Relaxed structures: monolayer GaS on As(0001)

The learned potential PET-MAD placed the sheet on the contact. DFT then relaxed the sheet and the contact's outer planes.

The sheet on a slab of the contact (As72Ga26S26), relaxed in r2SCAN+rVV10:
124
Lattice="-3.5759 12.3874 0 -8.9398 -9.2905 0 0 0 32.0418" pbc="T T F"
As -5.96 -6.194 7.886
As -8.642 -3.613 7.886
As -5.066 -2.581 7.886
As -1.49 -1.548 7.886
As -7.748 0 7.886
As -4.172 1.032 7.886
As -0.596 2.065 7.886
As -10.43 2.581 7.886
As -6.854 3.613 7.886
As -3.278 4.645 7.886
As -5.96 7.226 7.886
As -2.384 8.258 7.886
As -7.45 -7.742 9.192
As -6.556 -4.129 9.192
As -2.98 -3.097 9.192
As -9.238 -1.548 9.192
As -5.662 -0.516 9.192
As -2.086 0.516 9.192
As -8.344 2.065 9.192
As -4.768 3.097 9.192
As -1.192 4.129 9.192
As -7.45 5.677 9.192
As -3.874 6.71 9.192
As -2.98 10.323 9.192
As -8.046 -5.678 11.618
As -4.47 -4.645 11.618
As -7.152 -2.065 11.618
As -3.576 -1.032 11.618
As 0 0 11.618
As -9.834 0.516 11.618
As -6.258 1.548 11.618
As -2.682 2.581 11.618
As -8.94 4.129 11.618
As -5.364 5.161 11.618
As -1.788 6.194 11.618
As -4.47 8.774 11.618
As -5.96 -6.194 12.906
As -8.642 -3.613 12.906
As -5.066 -2.581 12.906
As -1.49 -1.548 12.906
As -7.748 0 12.906
As -4.172 1.032 12.906
As -0.596 2.065 12.906
As -10.43 2.581 12.906
As -6.854 3.613 12.906
As -3.278 4.645 12.906
As -5.96 7.226 12.906
As -2.384 8.258 12.906
As -7.455 -7.739 15.325
As -10.12 -5.175 15.3
As -6.549 -4.128 15.326
As -2.995 -3.101 15.307
As -9.227 -1.542 15.267
As -5.658 -0.505 15.304
As -2.096 0.512 15.307
As -8.342 2.081 15.299
As -4.76 3.091 15.307
As -7.452 5.673 15.331
As -3.875 6.695 15.275
As -2.995 10.327 15.272
As -8.045 -5.671 16.63
As -10.715 -3.092 16.569
As -7.153 -2.042 16.602
As -3.583 -1.033 16.62
As -0.018 -0.013 16.607
As -9.847 0.52 16.567
As -6.26 1.557 16.614
As -2.675 2.575 16.618
As -8.949 4.125 16.63
As -5.346 5.151 16.611
As -8.041 7.74 16.636
As -4.469 8.759 16.576
S -9.525 -6.106 20.103
S -5.94 -6.107 20.096
S -7.739 -3.022 20.119
S -4.149 -3.003 20.101
S -9.509 0.075 20.143
S -5.939 0.075 20.097
S -2.355 0.094 20.092
S -11.287 3.183 20.114
S -7.721 3.178 20.104
S -4.161 3.19 20.095
S -5.944 6.297 20.114
S -2.378 6.287 20.141
S -4.141 9.392 20.137
Ga -7.731 -5.087 21.183
Ga -9.517 -1.989 21.212
Ga -5.942 -1.983 21.18
Ga -2.367 -1.964 21.184
Ga -11.291 1.128 21.208
Ga -7.713 1.117 21.189
Ga -4.15 1.12 21.165
Ga -0.571 1.12 21.177
Ga -9.503 4.22 21.182
Ga -5.941 4.223 21.178
Ga -2.374 4.209 21.187
Ga -7.736 7.322 21.181
Ga -4.163 7.324 21.208
Ga -7.728 -5.081 23.622
Ga -9.515 -1.983 23.644
Ga -5.94 -1.982 23.619
Ga -2.366 -1.971 23.622
Ga -11.297 1.125 23.642
Ga -7.72 1.119 23.627
Ga -4.151 1.12 23.608
Ga -0.572 1.121 23.617
Ga -9.509 4.22 23.621
Ga -5.942 4.221 23.618
Ga -2.369 4.213 23.625
Ga -7.733 7.317 23.62
Ga -4.158 7.319 23.641
S -9.518 -6.108 24.697
S -5.939 -6.106 24.7
S -7.722 -3.018 24.703
S -4.151 -3.007 24.697
S -9.507 0.087 24.708
S -5.931 0.084 24.693
S -2.364 0.095 24.691
S -11.299 3.195 24.701
S -7.724 3.185 24.698
S -4.158 3.18 24.692
S -5.949 6.281 24.702
S -2.37 6.276 24.707
S -4.155 9.388 24.706

The sheet on a slab of the contact (As96Ga26S26), relaxed in r2SCAN+rVV10:
148
Lattice="-3.5759 12.3874 0 -8.9398 -9.2905 0 0 0 36.3623" pbc="T T F"
As -7.45 -7.742 7.665
As -6.556 -4.129 7.665
As -2.98 -3.097 7.665
As -9.238 -1.548 7.665
As -5.662 -0.516 7.665
As -2.086 0.516 7.665
As -8.344 2.065 7.665
As -4.768 3.097 7.665
As -1.192 4.129 7.665
As -7.45 5.677 7.665
As -3.874 6.71 7.665
As -2.98 10.323 7.665
As -8.046 -5.678 8.979
As -4.47 -4.645 8.979
As -7.152 -2.065 8.979
As -3.576 -1.032 8.979
As 0 0 8.979
As -9.834 0.516 8.979
As -6.258 1.548 8.979
As -2.682 2.581 8.979
As -8.94 4.129 8.979
As -5.364 5.161 8.979
As -1.788 6.194 8.979
As -4.47 8.774 8.979
As -5.96 -6.194 11.582
As -8.642 -3.613 11.582
As -5.066 -2.581 11.582
As -1.49 -1.548 11.582
As -7.748 0 11.582
As -4.172 1.032 11.582
As -0.596 2.065 11.582
As -10.43 2.581 11.582
As -6.854 3.613 11.582
As -3.278 4.645 11.582
As -5.96 7.226 11.582
As -2.384 8.258 11.582
As -7.45 -7.742 12.883
As -6.556 -4.129 12.883
As -2.98 -3.097 12.883
As -9.238 -1.548 12.883
As -5.662 -0.516 12.883
As -2.086 0.516 12.883
As -8.344 2.065 12.883
As -4.768 3.097 12.883
As -1.192 4.129 12.883
As -7.45 5.677 12.883
As -3.874 6.71 12.883
As -2.98 10.323 12.883
As -8.046 -5.678 15.608
As -4.47 -4.645 15.608
As -7.152 -2.065 15.608
As -3.576 -1.032 15.608
As 0 0 15.608
As -9.834 0.516 15.608
As -6.258 1.548 15.608
As -2.682 2.581 15.608
As -8.94 4.129 15.608
As -5.364 5.161 15.608
As -1.788 6.194 15.608
As -4.47 8.774 15.608
As -5.96 -6.194 16.908
As -8.642 -3.613 16.908
As -5.066 -2.581 16.908
As -1.49 -1.548 16.908
As -7.748 0 16.908
As -4.172 1.032 16.908
As -0.596 2.065 16.908
As -10.43 2.581 16.908
As -6.854 3.613 16.908
As -3.278 4.645 16.908
As -5.96 7.226 16.908
As -2.384 8.258 16.908
As -7.449 -7.743 19.541
As -10.124 -5.157 19.502
As -6.556 -4.125 19.531
As -2.986 -3.098 19.53
As -9.234 -1.539 19.528
As -5.658 -0.524 19.528
As -2.079 0.508 19.526
As -8.348 2.06 19.537
As -4.769 3.088 19.495
As -7.463 5.675 19.519
As -3.881 6.716 19.5
As -2.981 10.326 19.545
As -8.05 -5.667 20.841
As -4.473 -4.65 20.846
As -3.573 -1.034 20.848
As -6.247 1.545 20.833
As -2.679 2.587 20.812
As -5.364 5.154 20.808
As -1.797 6.196 20.816
As -4.479 8.766 20.841
As -7.151 -2.063 20.851
As -0.001 0.004 20.86
As -9.835 0.513 20.858
As -8.937 4.127 20.852
S -6.826 -3.737 24.646
S -5.042 -0.633 24.65
S -6.82 8.657 24.65
S -8.618 -6.836 24.659
S -10.399 -3.741 24.673
S -8.612 -0.638 24.652
S -1.465 -0.637 24.654
S -10.401 2.462 24.651
S -6.828 2.469 24.665
S -3.256 2.461 24.676
S -8.611 5.562 24.655
S -5.032 5.561 24.677
S -3.242 8.652 24.662
Ga -8.615 -8.9 25.732
Ga -6.827 -5.798 25.73
Ga -8.607 -2.702 25.733
Ga -5.038 -2.7 25.722
Ga -10.396 0.398 25.733
Ga -6.828 0.397 25.732
Ga -3.254 0.39 25.737
Ga -8.618 3.498 25.735
Ga -1.461 3.486 25.747
Ga -6.826 6.597 25.737
Ga -3.243 6.592 25.748
Ga -5.035 9.687 25.732
Ga -5.042 3.495 25.751
Ga -8.613 -8.897 28.173
Ga -6.826 -5.799 28.17
Ga -8.61 -2.701 28.173
Ga -5.039 -2.7 28.164
Ga -10.399 0.398 28.173
Ga -6.828 0.397 28.172
Ga -3.252 0.393 28.176
Ga -8.617 3.495 28.174
Ga -5.04 3.494 28.187
Ga -1.461 3.489 28.184
Ga -6.826 6.594 28.176
Ga -3.246 6.592 28.185
Ga -5.036 9.687 28.172
S -6.822 -3.734 29.245
S -8.613 -0.637 29.249
S -5.041 -0.639 29.246
S -1.462 -0.637 29.249
S -8.614 5.56 29.249
S -6.827 8.66 29.246
S -8.61 -6.834 29.251
S -10.396 -3.734 29.254
S -10.402 2.461 29.251
S -6.831 2.46 29.252
S -3.251 2.457 29.255
S -5.039 5.562 29.255
S -3.247 8.659 29.252
